Relaxed point defects in Ge (Fd-3m)

Each is one defect in a periodic cell, named by the atoms that it adds and removes. Nearby atoms may have rearranged, and its site needn't be the most stable one. Unless it was free, the lattice is the bulk crystal's, which may come from another functional.

One Ge vacancy (Ge53, charge -2), loosely relaxed in r2SCAN:
53
Lattice="8.5096 -8.5096 0 8.5096 0 8.5096 0 -8.5096 8.5096" pbc="T T T"
Ge 7.956 -6.514 1.956
Ge 1.999 -0.549 1.955
Ge 4.956 -3.553 2.165
Ge 9.279 -10.598 3.49
Ge 6.416 -7.734 3.493
Ge 3.531 -4.977 3.573
Ge 7.803 -9.214 4.913
Ge 10.644 -6.376 4.925
Ge 4.933 -6.416 5.011
Ge 2.094 -3.576 5.01
Ge 7.81 -3.534 5.005
Ge 4.974 -0.698 5.005
Ge 6.39 -10.627 6.345
Ge 12.07 -10.669 6.394
Ge 9.221 -7.798 6.359
Ge 6.349 -4.948 6.394
Ge 9.263 -13.575 6.472
Ge 3.442 -7.751 6.469
Ge 7.804 -12.068 7.773
Ge 4.948 -9.216 7.771
Ge 10.64 -9.222 7.795
Ge 7.795 -6.381 7.795
Ge 13.493 -6.384 7.771
Ge 10.633 -3.529 7.773
Ge 4.953 -3.555 7.889
Ge 8.148 -0.358 8.094
Ge 1.714 -6.798 8.179
Ge 11.932 -13.594 9.094
Ge 14.997 -10.531 9.091
Ge 6.405 -13.492 9.207
Ge 9.222 -10.654 9.22
Ge 3.525 -10.614 9.208
Ge 6.361 -7.798 9.22
Ge 12.076 -7.802 9.216
Ge 9.214 -4.946 9.217
Ge 10.66 -12.098 10.616
Ge 7.803 -9.214 10.637
Ge 13.529 -9.228 10.614
Ge 4.918 -6.359 10.616
Ge 10.629 -6.391 10.634
Ge 7.789 -3.49 10.613
Ge 12.034 -16.357 12.01
Ge 9.174 -13.497 12.009
Ge 14.899 -13.468 12.004
Ge 12.06 -10.628 12.005
Ge 6.385 -10.634 12.075
Ge 9.216 -7.801 12.085
Ge 13.478 -12.051 13.435
Ge 10.658 -9.238 13.495
Ge 7.78 -6.36 13.495
Ge 14.968 -16.362 14.95
Ge 12.059 -13.47 14.862
Ge 9.17 -10.562 14.953

One Ge vacancy (Ge53, charge -4), loosely relaxed in r2SCAN:
53
Lattice="8.5096 -8.5096 0 8.5096 0 8.5096 0 -8.5096 8.5096" pbc="T T T"
Ge 8.003 -6.513 1.822
Ge 1.973 -0.527 1.816
Ge 4.957 -3.553 2.16
Ge 9.322 -10.576 3.478
Ge 6.458 -7.69 3.47
Ge 3.541 -4.971 3.612
Ge 7.823 -9.196 4.875
Ge 10.627 -6.391 4.893
Ge 4.934 -6.446 5.011
Ge 2.067 -3.58 5.016
Ge 7.829 -3.532 5.011
Ge 4.97 -0.674 5.004
Ge 6.401 -10.607 6.325
Ge 12.067 -10.668 6.399
Ge 9.221 -7.798 6.368
Ge 6.347 -4.952 6.401
Ge 9.246 -13.582 6.521
Ge 3.429 -7.759 6.518
Ge 7.774 -12.053 7.762
Ge 4.947 -9.242 7.764
Ge 10.641 -9.222 7.798
Ge 7.792 -6.383 7.797
Ge 13.495 -6.359 7.772
Ge 10.666 -3.541 7.769
Ge 4.946 -3.56 7.884
Ge 8.156 -0.375 8.068
Ge 1.663 -6.827 8.216
Ge 11.917 -13.603 9.126
Ge 14.999 -10.535 9.121
Ge 9.207 -10.649 9.223
Ge 6.358 -7.813 9.222
Ge 12.076 -7.788 9.218
Ge 9.228 -4.95 9.217
Ge 6.397 -13.47 9.263
Ge 3.539 -10.634 9.264
Ge 10.637 -12.095 10.62
Ge 7.794 -9.22 10.65
Ge 13.539 -9.202 10.616
Ge 4.911 -6.385 10.619
Ge 10.641 -6.38 10.647
Ge 7.814 -3.491 10.617
Ge 12.001 -16.395 11.998
Ge 9.139 -13.508 12.009
Ge 14.901 -13.475 11.998
Ge 12.06 -10.62 11.999
Ge 6.378 -10.636 12.11
Ge 9.218 -7.799 12.092
Ge 13.48 -12.049 13.417
Ge 10.665 -9.233 13.486
Ge 7.782 -6.355 13.487
Ge 12.054 -13.487 14.843
Ge 14.97 -16.343 14.978
Ge 9.199 -10.567 14.978

One Ge vacancy (Ge53, charge -3, atomic moments summing to 0.7 μB), loosely relaxed in r2SCAN:
53
Lattice="8.5096 -8.5096 0 8.5096 0 8.5096 0 -8.5096 8.5096" pbc="T T T"
Ge 7.983 -6.505 1.898
Ge 1.993 -0.537 1.896
Ge 4.956 -3.552 2.158
Ge 9.303 -10.589 3.486
Ge 6.438 -7.708 3.482
Ge 3.537 -4.973 3.594
Ge 7.813 -9.205 4.89
Ge 10.638 -6.381 4.906
Ge 4.931 -6.433 5.012
Ge 2.078 -3.581 5.015
Ge 7.818 -3.536 5.005
Ge 4.972 -0.688 5.004
Ge 6.398 -10.615 6.338
Ge 12.069 -10.671 6.398
Ge 9.222 -7.797 6.361
Ge 6.347 -4.951 6.398
Ge 9.26 -13.586 6.5
Ge 3.43 -7.749 6.497
Ge 7.794 -12.065 7.764
Ge 4.946 -9.224 7.763
Ge 10.641 -9.221 7.796
Ge 7.795 -6.381 7.795
Ge 13.497 -6.372 7.769
Ge 10.646 -3.53 7.769
Ge 4.948 -3.561 7.887
Ge 8.138 -0.379 8.062
Ge 1.674 -6.827 8.208
Ge 11.92 -13.603 9.101
Ge 14.995 -10.536 9.103
Ge 6.403 -13.481 9.233
Ge 9.216 -10.655 9.224
Ge 3.533 -10.619 9.232
Ge 6.357 -7.802 9.223
Ge 12.079 -7.795 9.219
Ge 9.221 -4.944 9.22
Ge 10.656 -12.098 10.617
Ge 7.8 -9.215 10.642
Ge 13.541 -9.215 10.614
Ge 4.91 -6.365 10.616
Ge 10.634 -6.386 10.641
Ge 7.799 -3.487 10.615
Ge 12.023 -16.376 12.007
Ge 9.159 -13.497 12.01
Ge 14.9 -13.472 12.003
Ge 12.062 -10.62 12.003
Ge 6.382 -10.636 12.091
Ge 9.217 -7.801 12.095
Ge 13.48 -12.048 13.427
Ge 10.664 -9.237 13.495
Ge 7.779 -6.356 13.494
Ge 12.056 -13.476 14.856
Ge 14.967 -16.357 14.961
Ge 9.177 -10.566 14.961

One interstitial Ge atom (Ge55, charge +2), relaxed in r2SCAN:
55
Lattice="8.5096 -8.5096 0 8.5096 0 8.5096 0 -8.5096 8.5096" pbc="T T T"
Ge 2.072 -0.765 2.036
Ge 7.795 -6.391 2.128
Ge 4.957 -3.551 2.128
Ge 6.379 -7.799 3.55
Ge 9.22 -10.636 3.563
Ge 3.55 -4.965 3.55
Ge 7.796 -9.217 4.948
Ge 2.131 -3.55 4.947
Ge 4.965 -6.382 4.953
Ge 10.558 -6.388 4.961
Ge 7.786 -3.558 4.963
Ge 4.958 -0.784 4.962
Ge 9.239 -13.452 6.409
Ge 12.031 -10.657 6.411
Ge 6.406 -10.62 6.411
Ge 3.555 -7.793 6.381
Ge 9.199 -7.826 6.412
Ge 6.376 -4.971 6.383
Ge 7.809 -12.051 7.806
Ge 4.965 -9.206 7.788
Ge 10.628 -9.229 7.808
Ge 2.142 -6.385 7.788
Ge 7.788 -6.381 7.791
Ge 4.965 -3.559 7.791
Ge 10.565 -3.467 7.846
Ge 7.875 -0.78 7.844
Ge 13.473 -6.385 7.881
Ge 9.219 -16.281 9.208
Ge 6.405 -13.452 9.245
Ge 12.034 -13.454 9.219
Ge 3.576 -10.637 9.208
Ge 9.218 -10.639 9.232
Ge 14.864 -10.634 9.208
Ge 6.403 -7.822 9.218
Ge 12.031 -7.825 9.245
Ge 9.221 -4.991 9.209
Ge 10.629 -12.05 10.637
Ge 7.806 -9.227 10.637
Ge 13.481 -9.216 10.637
Ge 4.962 -6.385 10.578
Ge 10.641 -6.373 10.638
Ge 7.852 -3.492 10.553
Ge 11.968 -16.397 11.986
Ge 9.196 -13.455 12.042
Ge 14.981 -13.389 11.987
Ge 6.399 -10.657 12.042
Ge 12.038 -10.619 12.042
Ge 9.24 -7.819 12.041
Ge 13.463 -14.894 13.489
Ge 13.477 -11.985 13.472
Ge 10.652 -9.206 13.471
Ge 7.875 -6.382 13.472
Ge 9.22 -10.635 14.856
Ge 14.96 -16.378 14.964
Ge 11.985 -13.405 14.966

One interstitial Ge atom (Ge55, charge -2), loosely relaxed in r2SCAN:
55
Lattice="8.5096 -8.5096 0 8.5096 0 8.5096 0 -8.5096 8.5096" pbc="T T T"
Ge 7.703 -6.272 1.943
Ge 4.856 -3.484 2.036
Ge 2.978 -1.489 2.826
Ge 9.681 -7.993 2.868
Ge 6.351 -7.718 3.424
Ge 9.242 -10.783 3.535
Ge 3.504 -4.963 3.505
Ge 7.995 -9.034 4.676
Ge 7.771 -3.546 4.845
Ge 4.917 -6.368 4.876
Ge 4.92 -0.706 4.947
Ge 10.685 -6.211 5.013
Ge 2.042 -3.716 5.013
Ge 6.53 -10.452 6.22
Ge 11.985 -10.685 6.333
Ge 3.519 -7.777 6.32
Ge 6.355 -4.958 6.306
Ge 9.258 -7.731 6.354
Ge 9.16 -13.564 6.453
Ge 7.753 -12.007 7.703
Ge 4.977 -9.203 7.668
Ge 7.767 -6.376 7.74
Ge 4.924 -3.561 7.734
Ge 10.592 -3.496 7.742
Ge 7.764 -0.74 7.718
Ge 10.607 -9.224 7.754
Ge 2.092 -6.444 7.802
Ge 13.47 -6.351 7.76
Ge 9.103 -16.322 9.134
Ge 3.492 -10.546 9.067
Ge 12.024 -13.482 9.177
Ge 6.296 -13.351 9.152
Ge 9.183 -10.64 9.179
Ge 14.85 -10.649 9.164
Ge 6.347 -7.798 9.169
Ge 12.027 -7.789 9.155
Ge 9.191 -4.957 9.153
Ge 10.614 -12.054 10.588
Ge 7.747 -9.233 10.594
Ge 13.451 -9.203 10.566
Ge 4.959 -6.357 10.579
Ge 10.6 -6.383 10.581
Ge 7.777 -3.542 10.561
Ge 9.191 -13.518 11.969
Ge 14.88 -13.455 12.044
Ge 6.306 -10.643 12.022
Ge 12.045 -10.63 12.008
Ge 9.17 -7.8 12.012
Ge 12.081 -16.141 12.114
Ge 10.609 -9.214 13.416
Ge 13.524 -11.964 13.454
Ge 7.753 -6.404 13.461
Ge 9.158 -10.655 14.8
Ge 14.844 -16.345 14.884
Ge 12.103 -13.345 14.924

One interstitial Ge atom (Ge55, charge +1, atomic moments summing to 0.6 μB), loosely relaxed in r2SCAN:
55
Lattice="8.5096 -8.5096 0 8.5096 0 8.5096 0 -8.5096 8.5096" pbc="T T T"
Ge 7.793 -6.387 2.116
Ge 4.96 -3.554 2.116
Ge 2.087 -0.753 2.057
Ge 6.383 -7.799 3.543
Ge 3.547 -4.964 3.543
Ge 9.216 -10.64 3.552
Ge 7.8 -9.217 4.948
Ge 10.553 -6.388 4.949
Ge 2.129 -3.547 4.948
Ge 4.963 -0.795 4.95
Ge 4.966 -6.381 4.951
Ge 7.789 -3.559 4.954
Ge 9.243 -13.454 6.408
Ge 12.035 -10.662 6.408
Ge 6.402 -10.612 6.408
Ge 3.553 -7.792 6.384
Ge 9.196 -7.822 6.41
Ge 6.378 -4.969 6.386
Ge 7.809 -12.046 7.799
Ge 4.972 -9.2 7.795
Ge 10.627 -9.231 7.801
Ge 2.144 -6.376 7.796
Ge 7.789 -6.385 7.798
Ge 13.472 -6.384 7.848
Ge 4.962 -3.559 7.797
Ge 10.567 -3.47 7.841
Ge 7.874 -0.78 7.84
Ge 9.223 -16.288 9.211
Ge 6.397 -13.459 9.228
Ge 12.04 -13.459 9.231
Ge 3.571 -10.633 9.21
Ge 9.217 -10.64 9.229
Ge 14.873 -10.639 9.216
Ge 6.399 -7.818 9.232
Ge 12.039 -7.817 9.227
Ge 9.215 -4.981 9.217
Ge 10.63 -12.047 10.641
Ge 7.809 -9.229 10.64
Ge 13.48 -9.21 10.624
Ge 4.964 -6.383 10.596
Ge 10.645 -6.376 10.624
Ge 7.821 -3.522 10.588
Ge 11.981 -16.387 12.018
Ge 9.185 -13.456 12.043
Ge 14.949 -13.417 12.041
Ge 6.4 -10.675 12.042
Ge 12.036 -10.601 12.042
Ge 9.251 -7.818 12.042
Ge 13.454 -14.908 13.523
Ge 13.472 -11.966 13.462
Ge 10.653 -9.2 13.461
Ge 7.888 -6.38 13.461
Ge 14.973 -16.388 14.944
Ge 11.976 -13.391 14.945
Ge 9.223 -10.632 14.855

One interstitial Ge atom (Ge55, charge -1, atomic moments summing to 0.5 μB), loosely relaxed in r2SCAN:
55
Lattice="8.5096 -8.5096 0 8.5096 0 8.5096 0 -8.5096 8.5096" pbc="T T T"
Ge 7.751 -6.333 1.978
Ge 4.922 -3.504 2.012
Ge 3.022 -1.588 2.839
Ge 9.627 -8.212 2.858
Ge 6.378 -7.754 3.468
Ge 3.532 -4.922 3.489
Ge 9.144 -10.692 3.56
Ge 7.754 -9.19 4.925
Ge 4.945 -6.35 4.868
Ge 10.617 -6.314 4.933
Ge 7.768 -3.524 4.859
Ge 2.086 -3.591 4.973
Ge 4.99 -0.677 4.964
Ge 12.029 -10.619 6.346
Ge 3.539 -7.759 6.298
Ge 9.202 -7.771 6.347
Ge 6.361 -4.938 6.312
Ge 9.194 -13.482 6.387
Ge 6.36 -10.599 6.355
Ge 7.764 -12.038 7.748
Ge 4.933 -9.179 7.717
Ge 2.121 -6.378 7.737
Ge 7.774 -6.354 7.74
Ge 13.455 -6.345 7.745
Ge 4.943 -3.529 7.74
Ge 10.591 -3.514 7.711
Ge 7.788 -0.712 7.72
Ge 10.615 -9.194 7.757
Ge 9.184 -16.291 9.083
Ge 3.499 -10.6 9.068
Ge 12.03 -13.451 9.165
Ge 6.33 -13.426 9.171
Ge 9.188 -10.615 9.167
Ge 14.87 -10.614 9.162
Ge 6.354 -7.777 9.159
Ge 12.038 -7.77 9.166
Ge 9.199 -4.937 9.16
Ge 10.607 -12.035 10.58
Ge 7.767 -9.197 10.58
Ge 13.459 -9.189 10.576
Ge 4.946 -6.351 10.565
Ge 10.62 -6.349 10.58
Ge 7.774 -3.527 10.563
Ge 9.172 -13.47 11.975
Ge 14.873 -13.45 12.036
Ge 6.336 -10.618 11.993
Ge 12.04 -10.617 11.998
Ge 9.192 -7.77 11.998
Ge 12.106 -16.219 12.079
Ge 13.449 -12.022 13.437
Ge 10.616 -9.192 13.403
Ge 7.782 -6.369 13.441
Ge 9.178 -10.628 14.795
Ge 14.887 -16.292 14.889
Ge 12.024 -13.434 14.87
